Relaxed point defects in FeAl2O4 (Pm)

Each is one defect in a periodic cell, named by the atoms that it adds and removes. Nearby atoms may have rearranged, and its site needn't be the most stable one. Unless it was free, the lattice is the bulk crystal's, which may come from another functional.

One Fe vacancy (Al32Fe15O64, net moment 2 μB), relaxed in r2SCAN+U:
111
Lattice="0 11.4562 0 -11.489 0 -0.1046 -5.7005 -17.1842 8.1882" pbc="T T T"
O -10.074 1.626 0.036
Al -5.742 2.858 -0.038
O -10.059 4.132 0.037
O -10.059 7.324 0.037
Al -5.742 8.598 -0.038
O -10.074 9.83 0.036
O -4.316 1.597 0.108
O -4.34 4.101 0.09
O -4.34 7.355 0.09
O -4.316 9.859 0.108
Fe -7.147 5.728 0.943
Fe -7.236 0 0.981
Fe -1.358 0 1.007
Fe -1.457 5.728 0.959
O -11.345 -2.875 1.778
O -8.799 -2.894 1.817
O -11.345 2.875 1.778
O -8.799 2.894 1.817
O -5.592 -2.866 1.862
O -3.035 -2.863 1.876
O -8.881 0 1.934
O -5.592 2.866 1.862
O -3.035 2.863 1.876
Al -10.09 4.28 1.946
Al -10.09 7.176 1.946
Al -4.33 -4.278 2.012
Al -10.03 -1.418 2.032
Al -4.324 -1.446 2.03
Al -10.03 1.418 2.032
Al -4.324 1.446 2.03
Al -4.33 4.278 2.012
O -8.846 5.728 2.049
O -3.13 5.728 2.016
O -3.073 0 2.11
O -11.337 0 2.177
O -5.553 0 2.218
O -11.327 5.728 2.154
O -5.587 5.728 2.205
Fe -12.93 -2.854 2.971
Fe -7.273 -2.727 3.022
Fe -7.273 2.727 3.022
Fe -12.93 2.854 2.971
O -10.183 -1.496 3.927
O -10.183 1.496 3.927
O -4.376 -7.171 3.995
O -10.069 -7.121 3.976
Fe -14.302 -5.728 3.988
Fe -8.537 -5.728 4.034
O -10.069 -4.335 3.976
O -4.376 -4.285 3.995
O -4.277 -1.414 4.021
Fe -14.281 0 4.004
O -4.277 1.414 4.021
Al -11.474 -5.728 4.055
Al -5.703 -5.728 4.09
Al -11.326 0 4.085
Al -5.826 0 4.091
O -12.762 -7.08 4.213
O -7.081 -7.039 4.201
O -12.762 -4.376 4.213
O -7.081 -4.417 4.201
O -12.824 -1.305 4.195
O -12.824 1.305 4.195
O -6.938 -1.4 4.282
O -6.938 1.4 4.282
Al -10.04 -8.612 5.035
Al -10.04 -2.844 5.035
Al -4.308 -8.595 5.099
Al -4.308 -2.861 5.099
O -14.111 -11.456 6.017
O -11.59 -11.456 5.962
O -5.837 -11.456 6.001
O -11.564 -5.728 5.955
O -8.362 -5.728 6.035
O -5.843 -5.728 5.978
Al -12.856 -12.868 6.054
Al -7.192 -10.08 6.055
Al -12.856 -10.044 6.054
O -14.27 -8.592 6.07
O -11.502 -8.594 6.148
O -8.532 -8.572 6.118
Al -7.11 -7.155 6.084
Al -12.86 -7.136 6.061
O -14.067 -5.728 6.083
Al -12.86 -4.32 6.061
Al -7.11 -4.302 6.084
O -14.27 -2.864 6.07
O -11.502 -2.862 6.148
O -8.532 -2.885 6.118
Al -7.192 -1.376 6.055
O -8.338 -11.456 6.166
O -5.745 -8.548 6.204
O -5.745 -2.908 6.204
Fe -15.797 -11.456 7.074
Fe -9.94 -11.456 7.142
Fe -15.727 -5.728 7.108
Fe -9.986 -5.728 7.147
O -12.871 -15.547 7.939
O -12.894 -13.078 7.926
O -12.894 -9.834 7.926
O -12.871 -7.366 7.939
O -7.156 -15.58 7.967
O -7.135 -13.11 7.97
O -7.135 -9.802 7.97
O -7.156 -7.332 7.967
Al -14.35 -14.324 8.096
Al -8.593 -14.327 8.149
Al -14.35 -8.588 8.096
Al -8.593 -8.585 8.149
Al -5.695 -14.329 8.174
Al -5.695 -8.583 8.174
